Relaxed surfaces of Nb3Se2 (I4/mmm)

Miller indices refer to the conventional cell with roughly a = 3.4 Å, c = 18.1 Å. A slab's termination, or an adsorbate's site, needn't be the most stable one. Unless it was free, the lattice is the bulk crystal's, which may come from another functional.

A (001) slab (3 Nb and 2 Se atoms), relaxed in RPBE:
5
Lattice="3.3872 0 0 0 3.3872 0 0 0 20.3595" pbc="T T F"
Se 0 0 7.343
Nb 1.694 1.694 8.6
Nb 0 0 10.18
Nb 1.694 1.694 11.759
Se 0 0 13.016

A (001) slab with H added as an adsorbate (1 H, 12 Nb and 8 Se atoms), relaxed in RPBE with the first 12 atoms held:
21
Lattice="6.7745 0 0 0 6.7745 0 0 0 20.3595" pbc="T T F"
Se 0 0 6.093
Se 3.387 0 6.093
Se 0 3.387 6.093
Se 3.387 3.387 6.093
Nb 1.694 1.694 7.35
Nb 5.081 1.694 7.35
Nb 1.694 5.081 7.35
Nb 5.081 5.081 7.35
Nb 0 0 8.93
Nb 3.387 0 8.93
Nb 0 3.387 8.93
Nb 3.387 3.387 8.93
Nb 5.081 5.081 10.449
Nb 5.081 1.694 10.53
Nb 1.694 5.081 10.53
Nb 1.694 1.694 10.713
Se 3.418 3.418 11.764
Se 6.744 3.418 11.764
Se 3.418 6.744 11.764
Se 6.744 6.744 11.764
H 1.694 1.694 12.514

A (001) slab with OH added as an adsorbate (1 H, 12 Nb, 1 O and 8 Se atoms), relaxed in RPBE with the first 12 atoms held:
22
Lattice="6.7745 0 0 0 6.7745 0 0 0 20.3595" pbc="T T F"
Se 0 0 6.093
Se 3.387 0 6.093
Se 0 3.387 6.093
Se 3.387 3.387 6.093
Nb 1.694 1.694 7.35
Nb 5.081 1.694 7.35
Nb 1.694 5.081 7.35
Nb 5.081 5.081 7.35
Nb 0 0 8.93
Nb 3.387 0 8.93
Nb 0 3.387 8.93
Nb 3.387 3.387 8.93
Nb 5.082 5.081 10.425
Nb 5.075 1.694 10.529
Nb 1.699 5.08 10.519
Nb 1.688 1.694 10.798
Se 3.455 3.46 11.746
Se 6.708 3.459 11.746
Se 3.455 6.702 11.747
Se 6.709 6.704 11.745
O 1.811 1.706 12.997
H 0.976 1.645 13.489

A (001) slab with H added as an adsorbate (1 H, 12 Nb and 8 Se atoms), relaxed in r2SCAN with the first 12 atoms held:
21
Lattice="6.7745 0 0 0 6.7745 0 0 0 20.317" pbc="T T F"
Se 0 0 6.116
Se 3.387 0 6.116
Se 0 3.387 6.116
Se 3.387 3.387 6.116
Nb 1.694 1.694 7.337
Nb 5.081 1.694 7.337
Nb 1.694 5.081 7.337
Nb 5.081 5.081 7.337
Nb 0 0 8.908
Nb 3.387 0 8.908
Nb 0 3.387 8.908
Nb 3.387 3.387 8.908
Nb 5.081 5.081 10.429
Nb 5.081 1.694 10.5
Nb 1.694 5.081 10.5
Nb 1.694 1.694 10.679
Se 3.417 3.417 11.701
Se 6.745 3.417 11.701
Se 3.417 6.745 11.701
Se 6.745 6.745 11.701
H 1.694 1.694 12.462

A (001) slab with N added as an adsorbate (1 N, 12 Nb and 8 Se atoms), relaxed in r2SCAN with the first 12 atoms held:
21
Lattice="6.7745 0 0 0 6.7745 0 0 0 20.317" pbc="T T F"
Se 0 0 6.116
Se 3.387 0 6.116
Se 0 3.387 6.116
Se 3.387 3.387 6.116
Nb 1.694 1.694 7.337
Nb 5.081 1.694 7.337
Nb 1.694 5.081 7.337
Nb 5.081 5.081 7.337
Nb 0 0 8.908
Nb 3.387 0 8.908
Nb 0 3.387 8.908
Nb 3.387 3.387 8.908
Nb 5.081 1.783 10.439
Nb 5.081 4.992 10.439
Nb 1.694 1.552 10.597
Nb 1.694 5.222 10.597
Se 3.72 0 11.736
Se 6.442 0 11.736
Se 0.044 3.387 11.689
Se 3.343 3.387 11.689
N 1.694 0 12.039

A (001) slab with N added as an adsorbate (1 N, 12 Nb and 8 Se atoms), relaxed in r2SCAN with the first 12 atoms held:
21
Lattice="6.7745 0 0 0 6.7745 0 0 0 20.317" pbc="T T F"
Se 0 0 6.116
Se 3.387 0 6.116
Se 0 3.387 6.116
Se 3.387 3.387 6.116
Nb 1.694 1.694 7.337
Nb 5.081 1.694 7.337
Nb 1.694 5.081 7.337
Nb 5.081 5.081 7.337
Nb 0 0 8.908
Nb 3.387 0 8.908
Nb 0 3.387 8.908
Nb 3.387 3.387 8.908
Nb 5.081 5.081 10.399
Nb 5.081 1.694 10.512
Nb 1.694 5.081 10.512
Nb 1.694 1.694 10.971
Se 3.508 3.508 11.722
Se 6.654 3.508 11.722
Se 3.508 6.654 11.722
Se 6.654 6.654 11.722
N 1.694 1.694 12.712

A (001) slab (12 Nb and 8 Se atoms), relaxed in r2SCAN with the first 12 atoms held:
20
Lattice="6.7745 0 0 0 6.7745 0 0 0 20.317" pbc="T T F"
Se 0 0 6.116
Se 3.387 0 6.116
Se 0 3.387 6.116
Se 3.387 3.387 6.116
Nb 1.694 1.694 7.337
Nb 5.081 1.694 7.337
Nb 1.694 5.081 7.337
Nb 5.081 5.081 7.337
Nb 0 0 8.908
Nb 3.387 0 8.908
Nb 0 3.387 8.908
Nb 3.387 3.387 8.908
Nb 1.693 1.694 10.485
Nb 5.081 1.693 10.485
Nb 1.693 5.081 10.485
Nb 5.081 5.081 10.485
Se 0 0 11.697
Se 3.387 0 11.697
Se 0 3.387 11.697
Se 3.388 3.387 11.697

A (001) slab (12 Nb and 8 Se atoms), relaxed in HSE06+D4 with the first 12 atoms held:
20
Lattice="6.7745 0 0 0 6.7745 0 0 0 20.317" pbc="T T F"
Se 0 0 6.116
Se 3.387 0 6.116
Se 0 3.387 6.116
Se 3.387 3.387 6.116
Nb 1.694 1.694 7.337
Nb 5.081 1.694 7.337
Nb 1.694 5.081 7.337
Nb 5.081 5.081 7.337
Nb 0 0 8.908
Nb 3.387 0 8.908
Nb 0 3.387 8.908
Nb 3.387 3.387 8.908
Nb 1.694 1.694 10.461
Nb 5.081 1.694 10.461
Nb 1.694 5.081 10.461
Nb 5.081 5.081 10.461
Se 0 0 11.661
Se 3.387 0 11.661
Se 0 3.387 11.661
Se 3.387 3.387 11.661

A (001) slab with N added as an adsorbate (1 N, 12 Nb and 8 Se atoms), relaxed in HSE06+D4 with the first 12 atoms held:
21
Lattice="6.7745 0 0 0 6.7745 0 0 0 20.317" pbc="T T F"
Se 0 0 6.116
Se 3.387 0 6.116
Se 0 3.387 6.116
Se 3.387 3.387 6.116
Nb 1.694 1.694 7.337
Nb 5.081 1.694 7.337
Nb 1.694 5.081 7.337
Nb 5.081 5.081 7.337
Nb 0 0 8.908
Nb 3.387 0 8.908
Nb 0 3.387 8.908
Nb 3.387 3.387 8.908
Nb 5.108 1.638 10.5
Nb 5.108 5.137 10.5
Nb 1.526 1.445 10.664
Nb 1.526 5.329 10.664
N 6.425 0 11.044
Se 3.306 3.387 11.54
Se 3.512 0 11.689
Se 6.749 3.387 11.65
Se 0.56 0 12.713

A (001) slab (6 Nb and 4 Se atoms), relaxed in r2SCAN:
10
Lattice="3.3872 0 0 0 3.3872 0 0 0 28.6224" pbc="T T F"
Se 0 0 7.156
Nb 1.694 1.694 8.375
Nb 0 0 9.947
Nb 1.694 1.694 11.523
Se 0 0 12.739
Se 1.694 1.694 15.884
Nb 0 0 17.1
Nb 1.694 1.694 18.675
Nb 0 0 20.247
Se 1.694 1.694 21.467

A (001) slab with H added as an adsorbate (1 H, 24 Nb and 16 Se atoms), relaxed in r2SCAN with the first 20 atoms held:
41
Lattice="6.7745 0 0 0 6.7745 0 0 0 28.6224" pbc="T T F"
Se 0 0 5.906
Se 3.387 0 5.906
Se 0 3.387 5.906
Se 3.387 3.387 5.906
Nb 1.694 1.694 7.125
Nb 5.081 1.694 7.125
Nb 1.694 5.081 7.125
Nb 5.081 5.081 7.125
Nb 0 0 8.697
Nb 3.387 0 8.697
Nb 0 3.387 8.697
Nb 3.387 3.387 8.697
Nb 1.694 1.694 10.273
Nb 5.081 1.694 10.273
Nb 1.694 5.081 10.273
Nb 5.081 5.081 10.273
Se 0 0 11.489
Se 3.387 0 11.489
Se 0 3.387 11.489
Se 3.387 3.387 11.489
Se 1.697 1.697 14.698
Se 5.078 1.697 14.698
Se 1.697 5.078 14.698
Se 5.078 5.078 14.698
Nb 3.387 3.387 15.831
Nb 3.387 0 15.914
Nb 0 3.387 15.914
Nb 0 0 15.969
Nb 1.684 1.684 17.497
Nb 5.091 1.684 17.497
Nb 1.684 5.091 17.497
Nb 5.091 5.091 17.497
Nb 3.387 3.387 18.959
Nb 3.387 0 19.088
Nb 0 3.387 19.088
Nb 0 0 19.304
Se 1.726 1.726 20.287
Se 5.048 1.726 20.287
Se 1.726 5.048 20.287
Se 5.048 5.048 20.287
H 0 0 21.089

A (001) slab with N added as an adsorbate (1 N, 24 Nb and 16 Se atoms), relaxed in r2SCAN with the first 20 atoms held:
41
Lattice="6.7745 0 0 0 6.7745 0 0 0 28.6224" pbc="T T F"
Se 0 0 5.906
Se 3.387 0 5.906
Se 0 3.387 5.906
Se 3.387 3.387 5.906
Nb 1.694 1.694 7.125
Nb 5.081 1.694 7.125
Nb 1.694 5.081 7.125
Nb 5.081 5.081 7.125
Nb 0 0 8.697
Nb 3.387 0 8.697
Nb 0 3.387 8.697
Nb 3.387 3.387 8.697
Nb 1.694 1.694 10.273
Nb 5.081 1.694 10.273
Nb 1.694 5.081 10.273
Nb 5.081 5.081 10.273
Se 0 0 11.489
Se 3.387 0 11.489
Se 0 3.387 11.489
Se 3.387 3.387 11.489
Se 1.675 5.081 14.546
Se 1.695 1.694 14.723
Se 5.077 1.694 14.662
Se 5.071 5.081 14.724
Nb 0.003 0.01 15.848
Nb 0.003 3.377 15.848
Nb 3.401 0.018 15.927
Nb 3.401 3.369 15.927
Nb 1.641 5.081 17.272
Nb 1.671 1.694 17.528
Nb 5.02 1.694 17.488
Nb 5.025 5.081 17.523
Nb 0.05 3.485 19.06
Nb 0.05 6.677 19.06
Nb 3.13 3.67 19.308
N 1.448 5.081 19.348
Nb 3.13 6.492 19.308
Se 4.951 1.694 20.132
Se 1.599 1.694 20.313
Se 5.238 5.081 20.332
Se 3.15 5.081 21.723

A (001) slab with N added as an adsorbate (1 N, 24 Nb and 16 Se atoms), relaxed in r2SCAN with the first 20 atoms held:
41
Lattice="6.7745 0 0 0 6.7745 0 0 0 28.6224" pbc="T T F"
Se 0 0 5.906
Se 3.387 0 5.906
Se 0 3.387 5.906
Se 3.387 3.387 5.906
Nb 1.694 1.694 7.125
Nb 5.081 1.694 7.125
Nb 1.694 5.081 7.125
Nb 5.081 5.081 7.125
Nb 0 0 8.697
Nb 3.387 0 8.697
Nb 0 3.387 8.697
Nb 3.387 3.387 8.697
Nb 1.694 1.694 10.273
Nb 5.081 1.694 10.273
Nb 1.694 5.081 10.273
Nb 5.081 5.081 10.273
Se 0 0 11.489
Se 3.387 0 11.489
Se 0 3.387 11.489
Se 3.387 3.387 11.489
Se 5.08 1.694 14.622
Se 1.688 1.694 14.699
Se 1.673 5.081 14.651
Se 5.078 5.081 14.683
Nb 6.763 3.393 15.845
Nb 6.763 6.769 15.845
Nb 3.372 3.409 15.907
Nb 3.372 6.752 15.907
Nb 5.084 1.694 17.381
Nb 1.736 1.694 17.493
Nb 1.748 5.081 17.463
Nb 5.087 5.081 17.495
Nb 0.013 0.064 19.035
Nb 0.013 3.323 19.035
Nb 3.594 0.206 19.222
Nb 3.594 3.181 19.222
N 5.434 1.694 19.529
Se 1.808 5.081 20.14
Se 1.61 1.694 20.3
Se 5.171 5.081 20.263
Se 4.615 1.694 21.271

A (001) slab (24 Nb and 16 Se atoms), relaxed in r2SCAN with the first 20 atoms held:
40
Lattice="6.7745 0 0 0 6.7745 0 0 0 28.6224" pbc="T T F"
Se 0 0 5.906
Se 3.387 0 5.906
Se 0 3.387 5.906
Se 3.387 3.387 5.906
Nb 1.694 1.694 7.125
Nb 5.081 1.694 7.125
Nb 1.694 5.081 7.125
Nb 5.081 5.081 7.125
Nb 0 0 8.697
Nb 3.387 0 8.697
Nb 0 3.387 8.697
Nb 3.387 3.387 8.697
Nb 1.694 1.694 10.273
Nb 5.081 1.694 10.273
Nb 1.694 5.081 10.273
Nb 5.081 5.081 10.273
Se 0 0 11.489
Se 3.387 0 11.489
Se 0 3.387 11.489
Se 3.387 3.387 11.489
Se 1.719 1.694 14.677
Se 5.106 1.694 14.677
Se 1.718 5.081 14.677
Se 5.106 5.081 14.677
Nb 0.025 0 15.889
Nb 3.412 0 15.888
Nb 0.025 3.387 15.889
Nb 3.412 3.388 15.888
Nb 1.72 1.694 17.465
Nb 5.107 1.694 17.465
Nb 1.72 5.081 17.465
Nb 5.108 5.081 17.465
Nb 0.028 0 19.039
Nb 3.416 0 19.039
Nb 0.028 3.387 19.039
Nb 3.416 3.387 19.039
Se 1.721 1.694 20.252
Se 5.109 1.694 20.253
Se 1.721 5.081 20.252
Se 5.108 5.081 20.253
